Relaxed structures: Pnma Nb2C(100) on Fd-3m YNi2(100)

5 cells of Nb2C(100) on 3 of YNi2(100), with [001] along [011]; the film is strained by +1.1% and −2.4% in the plane and +0.4% along its normal. The learned potential PET-MAD placed the film on the substrate, for up to three pairs of terminations. DFT then relaxed up to 6 Å on each side of the interface, with the rest of the substrate held and the rest of the film rigid, and the same atoms of each slab alone.

The interface (30 C, 60 Nb, 42 Ni and 21 Y atoms), relaxed in r2SCAN+rVV10:
153
Lattice="5.0211 0 0 0 15.0634 0 0 0 40.96" pbc="T T F"
Ni 2.512 1.238 6.583
Ni 2.514 3.786 6.579
Ni 2.512 6.259 6.583
Ni 2.514 8.807 6.579
Ni 2.512 11.28 6.583
Ni 2.514 13.829 6.579
Y 0.001 0 6.895
Y 0.001 5.021 6.895
Y 0.001 10.042 6.895
Ni 1.231 2.511 8.157
Ni 3.794 2.511 8.156
Ni 1.231 7.532 8.157
Ni 3.794 7.532 8.156
Ni 1.231 12.553 8.157
Ni 3.794 12.553 8.156
Y 2.513 5.019 8.949
Y 2.513 10.04 8.949
Y 2.513 15.062 8.949
Ni 0.001 1.236 9.853
Ni 0.002 3.783 9.853
Ni 0.001 6.257 9.853
Ni 0.002 8.804 9.853
Ni 0.001 11.278 9.853
Ni 0.002 13.825 9.853
Y 2.511 2.508 10.729
Y 2.511 7.53 10.729
Y 2.511 12.551 10.729
Ni 1.255 0 11.622
Ni 3.766 0 11.622
Ni 1.255 5.021 11.622
Ni 3.766 5.021 11.622
Ni 1.255 10.042 11.622
Ni 3.766 10.042 11.622
Y 5.017 2.511 12.507
Y 0 7.494 12.508
Y 0.001 12.589 12.509
Ni 2.51 1.245 13.403
Ni 2.51 3.776 13.403
Ni 2.515 6.252 13.411
Ni 2.519 8.763 13.353
Ni 2.52 11.321 13.353
Ni 2.517 13.832 13.411
Y 0.02 10.041 14.196
Y 0.011 0.023 14.31
Y 0.007 4.999 14.312
Ni 1.295 2.511 15.139
Ni 3.692 2.51 15.16
Ni 1.27 7.527 15.155
Ni 3.76 7.516 15.164
Ni 1.271 12.556 15.156
Ni 3.765 12.567 15.165
Y 2.531 10.043 15.808
Y 2.522 5.193 16.297
Y 2.526 14.884 16.288
Ni 5.008 1.289 16.8
Ni 5.008 3.732 16.8
Ni 0.03 6.311 16.919
Ni 5.01 8.758 16.872
Ni 5.013 11.325 16.877
Ni 0.034 13.772 16.925
Y 2.421 2.502 17.899
Y 2.424 8.043 18.006
Y 2.429 12.039 18.011
Nb 4.884 0.917 19.211
Nb 4.886 4.076 19.214
Nb 4.841 10.033 19.162
Nb 4.929 7.007 19.309
Nb 4.934 13.053 19.314
C 3.687 2.497 20.007
C 3.64 5.522 20.069
C 3.639 8.524 20.083
C 3.639 11.537 20.086
C 3.639 14.536 20.068
Nb 2.326 10.031 20.846
Nb 2.354 0.983 20.855
Nb 2.355 4.012 20.857
Nb 2.351 6.987 20.938
Nb 2.352 13.072 20.943
Nb 4.878 2.498 21.945
Nb 4.883 5.503 21.994
Nb 4.872 8.527 21.968
Nb 4.872 11.533 21.97
Nb 4.883 14.556 21.995
C 1.167 1 22.798
C 1.167 3.996 22.798
C 1.152 7.019 22.828
C 1.159 10.029 22.803
C 1.152 13.041 22.829
Nb 2.454 2.498 23.651
Nb 2.448 5.505 23.667
Nb 2.449 8.532 23.667
Nb 2.449 11.527 23.668
Nb 2.448 14.555 23.668
Nb 5.009 0.99 24.693
Nb 5.009 4.002 24.693
Nb 5.009 7.015 24.693
Nb 5.009 10.028 24.693
Nb 5.009 13.04 24.693
C 1.27 2.501 25.555
C 1.27 5.513 25.555
C 1.27 8.526 25.555
C 1.27 11.539 25.555
C 1.27 14.552 25.555
Nb 2.553 0.994 26.428
Nb 2.553 4.006 26.428
Nb 2.553 7.019 26.428
Nb 2.553 10.032 26.428
Nb 2.553 13.044 26.428
Nb 0.045 2.504 27.45
Nb 0.045 5.516 27.45
Nb 0.045 8.529 27.45
Nb 0.045 11.542 27.45
Nb 0.045 14.554 27.45
C 3.784 0.994 28.325
C 3.784 4.007 28.325
C 3.784 7.02 28.325
C 3.784 10.032 28.325
C 3.784 13.045 28.325
Nb 2.501 2.491 29.187
Nb 2.501 5.504 29.187
Nb 2.501 8.516 29.187
Nb 2.501 11.529 29.187
Nb 2.501 14.542 29.187
Nb 4.986 0.989 30.204
Nb 4.986 4.001 30.204
Nb 4.986 7.014 30.204
Nb 4.986 10.027 30.204
Nb 4.986 13.039 30.204
C 3.71 2.495 31.04
C 3.71 5.508 31.04
C 3.71 8.52 31.04
C 3.71 11.533 31.04
C 3.71 14.546 31.04
Nb 2.409 0.988 31.872
Nb 2.409 4 31.872
Nb 2.409 7.013 31.872
Nb 2.409 10.025 31.872
Nb 2.409 13.038 31.872
Nb 4.867 2.495 32.969
Nb 4.867 5.507 32.969
Nb 4.867 8.52 32.969
Nb 4.867 11.533 32.969
Nb 4.867 14.545 32.969
C 1.124 0.989 33.834
C 1.124 4.002 33.834
C 1.124 7.014 33.834
C 1.124 10.027 33.834
C 1.124 13.04 33.834
Nb 2.412 2.494 34.409
Nb 2.412 5.506 34.409
Nb 2.412 8.519 34.409
Nb 2.412 11.532 34.409
Nb 2.412 14.544 34.409

The strained slab of Pnma Nb2C(100) alone (30 C and 60 Nb atoms), relaxed in r2SCAN+rVV10:
90
Lattice="5.0211 0 0 0 15.0634 0 0 0 28" pbc="T T F"
Nb 4.899 0.991 6.457
Nb 4.898 4.004 6.457
Nb 4.899 7.016 6.457
Nb 4.899 10.029 6.457
Nb 4.899 13.042 6.457
C 3.6 2.498 7.053
C 3.6 5.51 7.053
C 3.6 8.523 7.053
C 3.6 11.536 7.053
C 3.6 14.548 7.053
Nb 2.339 0.991 7.927
Nb 2.339 4.004 7.927
Nb 2.339 7.017 7.928
Nb 2.339 10.029 7.927
Nb 2.339 13.042 7.927
Nb 4.861 2.498 9.038
Nb 4.861 5.511 9.038
Nb 4.861 8.524 9.038
Nb 4.861 11.536 9.038
Nb 4.861 14.549 9.038
C 1.151 0.992 9.87
C 1.151 4.005 9.87
C 1.151 7.017 9.87
C 1.151 10.03 9.87
C 1.151 13.043 9.87
Nb 2.431 2.498 10.724
Nb 2.431 5.511 10.724
Nb 2.431 8.524 10.724
Nb 2.431 11.537 10.724
Nb 2.431 14.549 10.724
Nb 4.997 0.99 11.754
Nb 4.997 4.002 11.754
Nb 4.997 7.015 11.754
Nb 4.997 10.028 11.754
Nb 4.997 13.04 11.754
C 1.258 2.501 12.616
C 1.258 5.513 12.616
C 1.258 8.526 12.616
C 1.258 11.539 12.616
C 1.258 14.552 12.616
Nb 2.541 0.994 13.489
Nb 2.541 4.006 13.489
Nb 2.541 7.019 13.489
Nb 2.541 10.032 13.489
Nb 2.541 13.044 13.489
Nb 0.033 2.504 14.511
Nb 0.033 5.516 14.511
Nb 0.033 8.529 14.511
Nb 0.033 11.542 14.511
Nb 0.033 14.554 14.511
C 3.772 0.994 15.386
C 3.772 4.007 15.386
C 3.772 7.02 15.386
C 3.772 10.032 15.386
C 3.772 13.045 15.386
Nb 2.489 2.491 16.248
Nb 2.489 5.504 16.248
Nb 2.489 8.516 16.248
Nb 2.489 11.529 16.248
Nb 2.489 14.542 16.248
Nb 4.974 0.989 17.265
Nb 4.974 4.001 17.265
Nb 4.974 7.014 17.265
Nb 4.974 10.027 17.265
Nb 4.974 13.039 17.265
C 3.698 2.495 18.101
C 3.698 5.508 18.101
C 3.698 8.52 18.101
C 3.698 11.533 18.101
C 3.698 14.546 18.101
Nb 2.397 0.988 18.933
Nb 2.397 4 18.933
Nb 2.397 7.013 18.933
Nb 2.397 10.025 18.933
Nb 2.397 13.038 18.933
Nb 4.855 2.495 20.03
Nb 4.855 5.507 20.03
Nb 4.855 8.52 20.03
Nb 4.855 11.533 20.03
Nb 4.855 14.545 20.03
C 1.112 0.989 20.895
C 1.112 4.002 20.895
C 1.112 7.014 20.895
C 1.112 10.027 20.895
C 1.112 13.04 20.895
Nb 2.4 2.494 21.471
Nb 2.4 5.506 21.471
Nb 2.4 8.519 21.471
Nb 2.4 11.532 21.471
Nb 2.4 14.544 21.471

The interface (30 C, 60 Nb, 42 Ni and 21 Y atoms), relaxed in r2SCAN+rVV10:
153
Lattice="5.0211 0 0 0 15.0634 0 0 0 40.96" pbc="T T F"
Ni 2.512 1.238 6.585
Ni 2.514 3.786 6.581
Ni 2.512 6.259 6.585
Ni 2.514 8.807 6.581
Ni 2.512 11.28 6.585
Ni 2.514 13.829 6.581
Y 0.001 0 6.897
Y 0.001 5.021 6.897
Y 0.001 10.042 6.897
Ni 1.231 2.511 8.159
Ni 3.794 2.511 8.158
Ni 1.231 7.532 8.159
Ni 3.794 7.532 8.158
Ni 1.231 12.553 8.159
Ni 3.794 12.553 8.158
Y 2.513 5.019 8.951
Y 2.513 10.04 8.951
Y 2.513 15.062 8.951
Ni 0.001 1.236 9.855
Ni 0.002 3.783 9.855
Ni 0.001 6.257 9.855
Ni 0.002 8.804 9.855
Ni 0.001 11.278 9.855
Ni 0.002 13.825 9.855
Y 2.511 2.508 10.731
Y 2.511 7.53 10.731
Y 2.511 12.551 10.731
Ni 1.255 0 11.624
Ni 3.766 0 11.624
Ni 1.255 5.021 11.624
Ni 3.766 5.021 11.624
Ni 1.255 10.042 11.624
Ni 3.766 10.042 11.624
Y 0.001 2.474 12.512
Y 0 7.567 12.511
Y 5.019 12.555 12.505
Ni 2.517 1.233 13.41
Ni 2.522 3.742 13.356
Ni 2.521 6.302 13.356
Ni 2.517 8.811 13.407
Ni 2.513 11.289 13.401
Ni 2.513 13.819 13.402
Y 0.026 5.021 14.201
Y 0.009 10.066 14.311
Y 0.01 15.042 14.316
Ni 1.294 12.554 15.135
Ni 1.275 2.507 15.157
Ni 3.769 2.494 15.167
Ni 1.275 7.54 15.155
Ni 3.768 7.553 15.165
Ni 3.695 12.554 15.155
Y 2.541 5.025 15.812
Y 2.523 0.176 16.288
Y 2.522 9.878 16.282
Ni 5.006 11.332 16.799
Ni 5.006 13.774 16.8
Ni 0.033 1.288 16.928
Ni 0 3.738 16.878
Ni 5.02 6.311 16.874
Ni 0.031 8.761 16.922
Y 2.424 12.56 17.889
Y 2.439 3.016 17.995
Y 2.437 7.041 17.991
Nb 4.82 5.034 19.15
Nb 4.884 10.991 19.217
Nb 4.882 14.148 19.214
Nb 4.938 2.014 19.316
Nb 4.937 8.058 19.313
C 3.679 12.569 20.019
C 3.637 0.535 20.077
C 3.627 3.527 20.092
C 3.628 6.546 20.09
C 3.639 9.54 20.077
Nb 2.32 5.037 20.87
Nb 2.357 11.051 20.872
Nb 2.356 14.086 20.871
Nb 2.349 1.995 20.959
Nb 2.35 8.079 20.955
Nb 4.838 0.51 21.999
Nb 4.799 3.536 21.971
Nb 4.799 6.537 21.969
Nb 4.839 9.563 21.999
Nb 4.804 12.569 21.951
C 3.511 2.021 22.819
C 3.473 5.038 22.785
C 3.51 8.054 22.817
C 3.494 11.07 22.781
C 3.493 14.068 22.78
Nb 2.221 0.507 23.676
Nb 2.211 3.533 23.671
Nb 2.211 6.543 23.67
Nb 2.221 9.569 23.676
Nb 2.212 12.57 23.655
Nb 4.723 2.023 24.7
Nb 4.723 5.035 24.7
Nb 4.723 8.048 24.7
Nb 4.723 11.061 24.7
Nb 4.723 14.074 24.7
C 0.985 0.52 25.573
C 0.985 3.533 25.573
C 0.985 6.545 25.573
C 0.985 9.558 25.573
C 0.985 12.571 25.573
Nb 2.268 2.033 26.433
Nb 2.268 5.045 26.433
Nb 2.268 8.058 26.433
Nb 2.268 11.071 26.433
Nb 2.268 14.084 26.433
Nb 4.811 0.539 27.44
Nb 4.811 3.552 27.44
Nb 4.811 6.565 27.44
Nb 4.811 9.577 27.44
Nb 4.811 12.59 27.44
C 1.072 2.051 28.303
C 1.072 5.063 28.303
C 1.072 8.076 28.303
C 1.072 11.089 28.303
C 1.072 14.101 28.303
Nb 2.355 0.543 29.176
Nb 2.355 3.556 29.176
Nb 2.355 6.569 29.176
Nb 2.355 9.582 29.176
Nb 2.355 12.594 29.176
Nb 4.866 2.05 30.2
Nb 4.866 5.063 30.2
Nb 4.866 8.075 30.2
Nb 4.866 11.088 30.2
Nb 4.866 14.101 30.2
C 3.592 0.544 31.07
C 3.592 3.556 31.07
C 3.592 6.569 31.07
C 3.592 9.582 31.07
C 3.592 12.594 31.07
Nb 2.251 2.05 31.864
Nb 2.251 5.063 31.864
Nb 2.251 8.076 31.864
Nb 2.251 11.088 31.864
Nb 2.251 14.101 31.864
Nb 4.719 0.542 32.959
Nb 4.719 3.554 32.959
Nb 4.719 6.567 32.959
Nb 4.719 9.58 32.959
Nb 4.719 12.593 32.959
C 3.462 2.049 33.826
C 3.462 5.062 33.826
C 3.462 8.074 33.826
C 3.462 11.087 33.826
C 3.462 14.1 33.826
Nb 2.163 0.543 34.415
Nb 2.163 3.556 34.415
Nb 2.163 6.569 34.415
Nb 2.163 9.582 34.415
Nb 2.163 12.594 34.415

The strained slab of Pnma Nb2C(100) alone (30 C and 60 Nb atoms), relaxed in r2SCAN+rVV10:
90
Lattice="5.0211 0 0 0 15.0634 0 0 0 28" pbc="T T F"
Nb 4.981 2.03 6.481
Nb 4.98 5.043 6.48
Nb 4.98 8.055 6.48
Nb 4.981 11.068 6.481
Nb 4.981 14.081 6.481
C 3.677 0.524 7.06
C 3.676 3.536 7.06
C 3.676 6.549 7.06
C 3.676 9.562 7.06
C 3.677 12.574 7.06
Nb 2.424 2.03 7.955
Nb 2.424 5.043 7.955
Nb 2.424 8.056 7.955
Nb 2.424 11.069 7.955
Nb 2.424 14.081 7.955
Nb 4.863 0.523 9.048
Nb 4.863 3.536 9.048
Nb 4.862 6.549 9.048
Nb 4.863 9.561 9.048
Nb 4.863 12.574 9.048
C 3.528 2.03 9.867
C 3.527 5.043 9.867
C 3.527 8.056 9.867
C 3.528 11.069 9.867
C 3.528 14.081 9.867
Nb 2.244 0.525 10.732
Nb 2.244 3.538 10.732
Nb 2.244 6.55 10.732
Nb 2.244 9.563 10.732
Nb 2.244 12.576 10.732
Nb 4.756 2.029 11.763
Nb 4.756 5.041 11.763
Nb 4.756 8.054 11.763
Nb 4.756 11.067 11.763
Nb 4.756 14.079 11.763
C 1.018 0.526 12.637
C 1.018 3.539 12.637
C 1.018 6.551 12.637
C 1.018 9.564 12.637
C 1.018 12.577 12.637
Nb 2.301 2.039 13.497
Nb 2.301 5.051 13.497
Nb 2.301 8.064 13.497
Nb 2.301 11.077 13.497
Nb 2.301 14.089 13.497
Nb 4.844 0.545 14.504
Nb 4.844 3.558 14.504
Nb 4.844 6.571 14.504
Nb 4.844 9.583 14.504
Nb 4.844 12.596 14.504
C 1.106 2.057 15.366
C 1.106 5.069 15.366
C 1.106 8.082 15.366
C 1.106 11.095 15.366
C 1.106 14.107 15.366
Nb 2.389 0.549 16.239
Nb 2.389 3.562 16.239
Nb 2.389 6.575 16.239
Nb 2.389 9.587 16.239
Nb 2.389 12.6 16.239
Nb 4.899 2.056 17.263
Nb 4.899 5.069 17.263
Nb 4.899 8.081 17.263
Nb 4.899 11.094 17.263
Nb 4.899 14.107 17.263
C 3.625 0.549 18.134
C 3.625 3.562 18.134
C 3.625 6.575 18.134
C 3.625 9.588 18.134
C 3.625 12.6 18.134
Nb 2.284 2.056 18.927
Nb 2.284 5.069 18.927
Nb 2.284 8.082 18.927
Nb 2.284 11.094 18.927
Nb 2.284 14.107 18.927
Nb 4.752 0.548 20.022
Nb 4.752 3.56 20.022
Nb 4.752 6.573 20.022
Nb 4.752 9.586 20.022
Nb 4.752 12.598 20.022
C 3.495 2.055 20.889
C 3.495 5.068 20.889
C 3.495 8.08 20.889
C 3.495 11.093 20.889
C 3.495 14.106 20.889
Nb 2.196 0.549 21.478
Nb 2.196 3.562 21.478
Nb 2.196 6.575 21.478
Nb 2.196 9.588 21.478
Nb 2.196 12.6 21.478

The interface (30 C, 60 Nb, 42 Ni and 21 Y atoms), relaxed in r2SCAN+rVV10:
153
Lattice="5.0211 0 0 0 15.0634 0 0 0 43.2" pbc="T T F"
Y 0.005 2.504 7.326
Y 0.005 7.525 7.326
Y 0.005 12.546 7.326
Ni 2.514 1.234 8.368
Ni 2.513 3.778 8.364
Ni 2.514 6.255 8.368
Ni 2.513 8.799 8.364
Ni 2.514 11.277 8.368
Ni 2.513 13.82 8.364
Y 0.001 5.015 9.217
Y 0.001 10.036 9.217
Y 0.001 15.057 9.217
Ni 1.228 2.509 10.002
Ni 3.79 2.509 10.003
Ni 1.228 7.53 10.002
Ni 3.79 7.53 10.003
Ni 1.228 12.551 10.002
Ni 3.79 12.551 10.003
Y 2.512 0 10.954
Y 2.512 5.021 10.954
Y 2.512 10.043 10.954
Ni 0.001 1.257 11.811
Ni 0.001 3.762 11.809
Ni 0.001 6.278 11.811
Ni 0.001 8.783 11.809
Ni 0.001 11.299 11.811
Ni 0.001 13.804 11.809
Y 2.511 2.511 12.692
Y 2.511 7.532 12.692
Y 2.511 12.553 12.692
Ni 1.255 0 13.58
Ni 3.766 0 13.58
Ni 1.255 5.021 13.58
Ni 3.766 5.021 13.58
Ni 1.255 10.042 13.58
Ni 3.766 10.042 13.58
Y 0.001 2.51 14.49
Y 0.001 7.495 14.466
Y 0.001 12.592 14.467
Ni 2.511 1.241 15.346
Ni 2.511 3.781 15.345
Ni 2.509 6.269 15.317
Ni 2.513 8.776 15.299
Ni 2.513 11.309 15.3
Ni 2.509 13.817 15.319
Y 5.018 10.044 16.212
Y 5.011 5.033 16.362
Y 5.011 15.054 16.368
Ni 1.339 7.529 17.033
Ni 3.724 7.529 17.026
Ni 1.339 12.557 17.035
Ni 3.726 12.557 17.028
Ni 1.298 2.512 17.059
Ni 3.732 2.512 17.064
Ni 0.03 8.818 18.53
Ni 0.03 11.267 18.533
Ni 0.018 1.297 18.718
Ni 0.018 3.736 18.714
Ni 0.045 6.432 18.703
Ni 0.046 13.653 18.71
Y 2.479 0.268 18.916
Y 2.479 4.764 18.914
Y 2.498 10.05 18.927
Nb 4.632 2.525 20.832
Nb 4.724 8.505 20.828
Nb 4.723 11.614 20.828
Nb 4.741 5.495 20.89
Nb 4.742 14.621 20.891
C 3.327 1.015 21.508
C 3.327 4.037 21.506
C 3.426 10.059 21.459
C 3.456 7.031 21.603
C 3.454 13.086 21.603
Nb 2.096 2.526 22.353
Nb 2.143 5.563 22.41
Nb 2.173 8.563 22.378
Nb 2.172 11.552 22.377
Nb 2.142 14.554 22.41
Nb 4.635 1.023 23.495
Nb 4.635 4.03 23.494
Nb 4.665 7.053 23.529
Nb 4.671 10.059 23.475
Nb 4.665 13.064 23.529
C 0.926 2.527 24.315
C 0.939 5.534 24.333
C 0.961 8.558 24.32
C 0.961 11.559 24.32
C 0.938 14.583 24.334
Nb 2.216 1.025 25.179
Nb 2.216 4.029 25.179
Nb 2.229 7.044 25.189
Nb 2.235 10.059 25.176
Nb 2.229 13.073 25.189
Nb 4.788 2.525 26.213
Nb 4.788 5.537 26.213
Nb 4.788 8.55 26.213
Nb 4.788 11.563 26.213
Nb 4.788 14.575 26.213
C 1.05 1.023 27.076
C 1.05 4.036 27.076
C 1.05 7.049 27.076
C 1.05 10.061 27.076
C 1.05 13.074 27.076
Nb 2.333 2.529 27.949
Nb 2.333 5.542 27.949
Nb 2.333 8.554 27.949
Nb 2.333 11.567 27.949
Nb 2.333 14.58 27.949
Nb 4.846 1.026 28.971
Nb 4.846 4.039 28.971
Nb 4.846 7.051 28.971
Nb 4.846 10.064 28.971
Nb 4.846 13.077 28.971
C 3.564 2.529 29.846
C 3.564 5.542 29.846
C 3.564 8.555 29.846
C 3.564 11.567 29.846
C 3.564 14.58 29.846
Nb 2.28 1.014 30.707
Nb 2.28 4.026 30.707
Nb 2.28 7.039 30.707
Nb 2.28 10.052 30.707
Nb 2.28 13.064 30.707
Nb 4.765 2.524 31.725
Nb 4.765 5.536 31.725
Nb 4.765 8.549 31.725
Nb 4.765 11.562 31.725
Nb 4.765 14.575 31.725
C 3.489 1.018 32.56
C 3.489 4.03 32.56
C 3.489 7.043 32.56
C 3.489 10.056 32.56
C 3.489 13.068 32.56
Nb 2.188 2.523 33.393
Nb 2.188 5.535 33.393
Nb 2.188 8.548 33.393
Nb 2.188 11.561 33.393
Nb 2.188 14.573 33.393
Nb 4.647 1.017 34.49
Nb 4.647 4.03 34.49
Nb 4.647 7.043 34.49
Nb 4.647 10.055 34.49
Nb 4.647 13.068 34.49
C 0.903 2.524 35.355
C 0.903 5.537 35.355
C 0.903 8.55 35.355
C 0.903 11.562 35.355
C 0.903 14.575 35.355
Nb 2.192 1.016 35.93
Nb 2.192 4.029 35.93
Nb 2.192 7.042 35.93
Nb 2.192 10.054 35.93
Nb 2.192 13.067 35.93
